Relaxed structures: Fm-3m NaI(110) on Pa-3 MgSe2(100)

3 cells of NaI(110) on 2 of MgSe2(100), with [001] along [010]; the film is strained by +0.9% and −4.8% in the plane and +2.3% along its normal. The learned potential PET-MAD placed the film on the substrate, for up to three pairs of terminations. DFT then relaxed up to 6 Å on each side of the interface, with the rest of the substrate held and the rest of the film rigid, and the same atoms of each slab alone.

The interface (24 I, 24 Mg, 24 Na and 48 Se atoms), relaxed in r2SCAN+rVV10:
120
Lattice="6.4411 0 0 0 12.8822 0 0 0 50.4" pbc="T T F"
Se 3.928 4.031 7.149
Se 3.928 10.472 7.149
Se 5.731 0.814 7.153
Se 5.731 7.255 7.153
Mg 3.337 0.027 8.08
Mg 6.322 3.251 8.08
Mg 3.337 6.468 8.08
Mg 6.322 9.692 8.08
Se 2.534 2.607 8.471
Se 0.686 5.831 8.473
Se 2.534 9.049 8.471
Se 0.686 12.272 8.473
Se 5.732 2.509 10.504
Se 3.929 5.727 10.505
Se 5.732 8.95 10.504
Se 3.929 12.168 10.505
Mg 3.185 3.2 11.097
Mg 0.034 6.424 11.1
Mg 3.185 9.642 11.097
Mg 0.034 12.865 11.1
Se 2.534 0.686 11.824
Se 0.686 3.907 11.824
Se 2.534 7.127 11.824
Se 0.686 10.348 11.824
Se 5.755 0.686 13.673
Se 3.907 3.907 13.673
Se 5.755 7.127 13.673
Se 3.907 10.348 13.673
Mg 3.22 0 14.359
Mg 0 3.22 14.359
Mg 3.22 6.441 14.359
Mg 0 9.662 14.359
Se 2.534 2.534 15.045
Se 0.686 5.755 15.045
Se 2.534 8.976 15.045
Se 0.686 12.196 15.045
Se 5.755 2.534 16.893
Se 3.907 5.755 16.893
Se 5.755 8.976 16.893
Se 3.907 12.196 16.893
Mg 0 0 17.579
Mg 3.22 3.22 17.579
Mg 0 6.441 17.579
Mg 3.22 9.662 17.579
Se 2.534 0.686 18.266
Se 0.686 3.907 18.266
Se 2.534 7.127 18.266
Se 0.686 10.348 18.266
Se 5.75 0.706 20.105
Se 3.926 3.889 20.119
Se 5.746 7.123 20.098
Se 3.907 10.387 20.066
Mg 3.212 0.027 20.812
Mg 0.018 3.217 20.833
Mg 3.238 6.392 20.795
Mg 6.411 9.665 20.772
Se 2.522 8.945 21.339
Se 2.567 2.549 21.532
Se 0.672 5.768 21.489
Se 0.666 12.197 21.468
Se 5.775 9.039 23.334
Se 3.914 5.808 23.411
Se 3.888 12.251 23.4
Se 5.808 2.574 23.452
Mg 3.17 9.688 23.713
Mg 6.427 6.522 23.986
Mg 0.016 12.862 23.958
Mg 3.284 3.256 24.068
Se 2.469 7.272 24.6
Se 0.795 10.395 24.632
Se 2.462 0.75 24.722
Se 0.799 4.04 24.667
I 4.199 3.582 27.043
I 5.596 7.584 27.021
I 5.335 12.358 27.134
Na 2.14 12.205 27.25
Na 1.007 3.455 27.438
Na 2.389 7.561 27.395
Na 5.392 9.956 29.174
Na 4.842 1.408 29.432
Na 4.955 5.644 29.397
I 2.14 9.932 29.353
I 1.687 1.343 29.575
I 1.74 5.602 29.627
I 5.099 7.827 31.701
I 5.094 12.06 31.726
Na 1.834 3.473 31.831
I 5.039 3.507 31.754
Na 1.876 7.832 31.759
Na 1.878 12.038 31.753
I 1.858 1.348 34.073
Na 5.079 1.348 34.073
I 1.858 5.642 34.073
Na 5.079 5.642 34.073
I 1.858 9.936 34.073
Na 5.079 9.936 34.073
Na 1.858 3.495 36.38
I 5.079 3.495 36.38
Na 1.858 7.789 36.38
I 5.079 7.789 36.38
Na 1.858 12.083 36.38
I 5.079 12.083 36.38
I 1.858 1.348 38.687
Na 5.079 1.348 38.687
I 1.858 5.642 38.687
Na 5.079 5.642 38.687
I 1.858 9.936 38.687
Na 5.079 9.936 38.687
I 5.078 3.497 40.955
I 5.078 7.791 40.955
I 5.078 12.085 40.955
Na 1.862 3.494 41.08
Na 1.862 7.788 41.08
Na 1.862 12.082 41.08
Na 5.078 1.351 43.099
Na 5.078 5.645 43.099
Na 5.078 9.939 43.099
I 1.859 1.343 43.339
I 1.859 5.638 43.339
I 1.859 9.932 43.339

The strained slab of Fm-3m NaI(110) alone (24 I and 24 Na atoms), relaxed in r2SCAN+rVV10:
48
Lattice="6.4411 0 0 0 12.8822 0 0 0 30.24" pbc="T T F"
I 5.083 3.493 7.013
I 5.083 7.787 7.013
I 5.083 12.081 7.013
Na 1.859 3.502 7.274
Na 1.859 7.796 7.274
Na 1.859 12.09 7.274
Na 5.083 1.348 9.264
Na 5.083 5.642 9.264
Na 5.083 9.936 9.264
I 1.861 1.354 9.42
I 1.861 5.648 9.42
I 1.861 9.942 9.42
Na 1.862 3.499 11.706
I 5.083 3.498 11.652
Na 1.862 7.793 11.706
I 5.083 7.792 11.652
Na 1.862 12.087 11.706
I 5.083 12.086 11.652
I 1.864 1.351 13.961
Na 5.084 1.351 13.961
I 1.864 5.645 13.961
Na 5.084 5.645 13.961
I 1.864 9.939 13.961
Na 5.084 9.939 13.961
Na 1.864 3.498 16.268
I 5.084 3.498 16.268
Na 1.864 7.792 16.268
I 5.084 7.792 16.268
Na 1.864 12.086 16.268
I 5.084 12.086 16.268
I 1.864 1.351 18.576
Na 5.084 1.351 18.576
I 1.864 5.645 18.576
Na 5.084 5.645 18.576
I 1.864 9.939 18.576
Na 5.084 9.939 18.576
I 5.084 3.5 20.843
I 5.084 7.794 20.843
I 5.084 12.088 20.843
Na 1.868 3.497 20.968
Na 1.868 7.791 20.968
Na 1.868 12.085 20.968
Na 5.083 1.354 22.987
Na 5.083 5.648 22.987
Na 5.083 9.942 22.987
I 1.864 1.346 23.227
I 1.864 5.64 23.227
I 1.864 9.934 23.227
